Relaxed structures: BaAu2SiSe4

In BaAu2SiSe4, one Si atom in 4 was replaced by Ga, Sn or Sb. All runs used one cell of 32 atoms, in which the atoms and the lattice relaxed.

BaAu2SiSe4 (I222), relaxed in HISS:
{"group": "I222", "cell": {"a": 6.597, "b": 8.097, "c": 8.334}, "sites": [["Au", "4j", 0, 0.5, 0.1773], ["Ba", "2a", 0, 0, 0], ["Se", "8k", 0.192, 0.1666, 0.66], ["Si", "2c", 0, 0, 0.5]]}

Ga substituting for Si in BaAu2SiSe4 (I222), 1 in 4, relaxed in r2SCAN:
{"group": "F222", "cell": {"a": 13.531, "b": 15.355, "c": 16.838}, "sites": [["Au", "16k", 0.0009, 0.2455, 0.1658], ["Au", "16k", 0.2472, 0.0018, 0.4156], ["Ba", "8g", 0, 0, 0.2475], ["Ba", "8h", 0.25, 0.25, 0.0022], ["Ga", "4a", 0, 0, 0], ["Se", "16k", 0.0951, 0.088, 0.5796], ["Se", "16k", 0.102, 0.0914, 0.0834], ["Se", "16k", 0.1519, 0.1632, 0.3287], ["Se", "16k", 0.155, 0.1617, 0.8298], ["Si", "4b", 0, 0, 0.5], ["Si", "4c", 0.25, 0.25, 0.25], ["Si", "4d", 0.25, 0.25, 0.75]]}

Ga substituting for Si in BaAu2SiSe4 (I222), 1 in 4, relaxed in PBEsol:
{"group": "F222", "cell": {"a": 13.498, "b": 14.797, "c": 16.586}, "sites": [["Au", "16k", 0.0014, 0.2445, 0.1653], ["Au", "16k", 0.2467, 0.0012, 0.415], ["Ba", "8g", 0, 0, 0.2479], ["Ba", "8h", 0.25, 0.25, 0.002], ["Ga", "4a", 0, 0, 0], ["Se", "16k", 0.0945, 0.0922, 0.581], ["Se", "16k", 0.1021, 0.0946, 0.0847], ["Se", "16k", 0.1519, 0.1594, 0.33], ["Se", "16k", 0.1551, 0.1579, 0.8312], ["Si", "4b", 0, 0, 0.5], ["Si", "4c", 0.25, 0.25, 0.25], ["Si", "4d", 0.25, 0.25, 0.75]]}

Sn substituting for Si in BaAu2SiSe4 (I222), 1 in 4, relaxed in r2SCAN:
{"group": "F222", "cell": {"a": 13.326, "b": 16.29, "c": 16.735}, "sites": [["Au", "16k", 0.0011, 0.2489, 0.8368], ["Au", "16k", 0.2449, 0.0005, 0.4114], ["Ba", "8g", 0, 0, 0.2538], ["Ba", "8h", 0.25, 0.25, 0.0011], ["Se", "16k", 0.0949, 0.0856, 0.5789], ["Se", "16k", 0.1074, 0.0897, 0.0915], ["Se", "16k", 0.1519, 0.1672, 0.33], ["Se", "16k", 0.1545, 0.1657, 0.8303], ["Si", "4b", 0, 0, 0.5], ["Si", "4c", 0.25, 0.25, 0.25], ["Si", "4d", 0.25, 0.25, 0.75], ["Sn", "4a", 0, 0, 0]]}

Sn substituting for Si in BaAu2SiSe4 (I222), 1 in 4, relaxed in PBEsol:
{"group": "F222", "cell": {"a": 13.269, "b": 15.619, "c": 16.567}, "sites": [["Au", "16k", 0.0012, 0.2485, 0.8364], ["Au", "16k", 0.2449, 0.0001, 0.4122], ["Ba", "8g", 0, 0, 0.2537], ["Ba", "8h", 0.25, 0.25, 0.0009], ["Se", "16k", 0.0945, 0.09, 0.58], ["Se", "16k", 0.1075, 0.0938, 0.0929], ["Se", "16k", 0.1518, 0.1633, 0.331], ["Se", "16k", 0.1546, 0.1614, 0.8313], ["Si", "4b", 0, 0, 0.5], ["Si", "4c", 0.25, 0.25, 0.25], ["Si", "4d", 0.25, 0.25, 0.75], ["Sn", "4a", 0, 0, 0]]}

Sn substituting for Si in BaAu2SiSe4 (I222), 1 in 4, relaxed in HSE06:
{"group": "F222", "cell": {"a": 13.306, "b": 16.515, "c": 16.728}, "sites": [["Au", "16k", 0.0009, 0.2489, 0.8378], ["Au", "16k", 0.2446, 0.0011, 0.4102], ["Ba", "8g", 0, 0, 0.2537], ["Ba", "8h", 0.25, 0.25, 0.0014], ["Se", "16k", 0.0947, 0.0838, 0.5793], ["Se", "16k", 0.107, 0.0882, 0.0915], ["Se", "16k", 0.1523, 0.1687, 0.3302], ["Se", "16k", 0.1547, 0.1675, 0.8307], ["Si", "4b", 0, 0, 0.5], ["Si", "4c", 0.25, 0.25, 0.25], ["Si", "4d", 0.25, 0.25, 0.75], ["Sn", "4a", 0, 0, 0]]}

Sn substituting for Si in BaAu2SiSe4 (I222), 1 in 4, relaxed in HISS:
{"group": "F222", "cell": {"a": 13.295, "b": 16.325, "c": 16.73}, "sites": [["Au", "16k", 0.001, 0.249, 0.8378], ["Au", "16k", 0.2447, 0.0009, 0.4102], ["Ba", "8g", 0, 0, 0.2535], ["Ba", "8h", 0.25, 0.25, 0.0014], ["Se", "16k", 0.0945, 0.084, 0.5788], ["Se", "16k", 0.1066, 0.0881, 0.0906], ["Se", "16k", 0.1525, 0.1685, 0.3296], ["Se", "16k", 0.1548, 0.1674, 0.8301], ["Si", "4b", 0, 0, 0.5], ["Si", "4c", 0.25, 0.25, 0.25], ["Si", "4d", 0.25, 0.25, 0.75], ["Sn", "4a", 0, 0, 0]]}

Sb substituting for Si in BaAu2SiSe4 (I222), 1 in 4, relaxed in r2SCAN:
{"group": "F222", "cell": {"a": 13.317, "b": 16.326, "c": 16.778}, "sites": [["Au", "16k", 0.001, 0.2482, 0.8365], ["Au", "16k", 0.2449, 0.0014, 0.411], ["Ba", "8g", 0, 0, 0.2545], ["Ba", "8h", 0.25, 0.25, 0.0017], ["Sb", "4a", 0, 0, 0], ["Se", "16k", 0.0953, 0.0855, 0.5784], ["Se", "16k", 0.1102, 0.0924, 0.0963], ["Se", "16k", 0.1516, 0.1676, 0.3299], ["Se", "16k", 0.1549, 0.1656, 0.8302], ["Si", "4b", 0, 0, 0.5], ["Si", "4c", 0.25, 0.25, 0.25], ["Si", "4d", 0.25, 0.25, 0.75]]}

Sb substituting for Si in BaAu2SiSe4 (I222), 1 in 4, relaxed in PBEsol:
{"group": "F222", "cell": {"a": 13.261, "b": 15.562, "c": 16.641}, "sites": [["Au", "16k", 0.0012, 0.249, 0.8357], ["Au", "16k", 0.2466, 0.0006, 0.4126], ["Ba", "8g", 0, 0, 0.2541], ["Ba", "8h", 0.25, 0.25, 0.0017], ["Sb", "4a", 0, 0, 0], ["Se", "16k", 0.0955, 0.09, 0.5794], ["Se", "16k", 0.1089, 0.0976, 0.098], ["Se", "16k", 0.152, 0.1627, 0.3308], ["Se", "16k", 0.1549, 0.1611, 0.8311], ["Si", "4b", 0, 0, 0.5], ["Si", "4c", 0.25, 0.25, 0.25], ["Si", "4d", 0.25, 0.25, 0.75]]}

Sb substituting for Si in BaAu2SiSe4 (I222), 1 in 4, relaxed in HSE06:
{"group": "F222", "cell": {"a": 13.294, "b": 16.565, "c": 16.755}, "sites": [["Au", "16k", 0.0007, 0.2482, 0.8376], ["Au", "16k", 0.2445, 0.0019, 0.4096], ["Ba", "8g", 0, 0, 0.2545], ["Ba", "8h", 0.25, 0.25, 0.0019], ["Sb", "4a", 0, 0, 0], ["Se", "16k", 0.0952, 0.0837, 0.5789], ["Se", "16k", 0.1096, 0.0906, 0.0962], ["Se", "16k", 0.1521, 0.1691, 0.3302], ["Se", "16k", 0.1551, 0.1675, 0.8307], ["Si", "4b", 0, 0, 0.5], ["Si", "4c", 0.25, 0.25, 0.25], ["Si", "4d", 0.25, 0.25, 0.75]]}
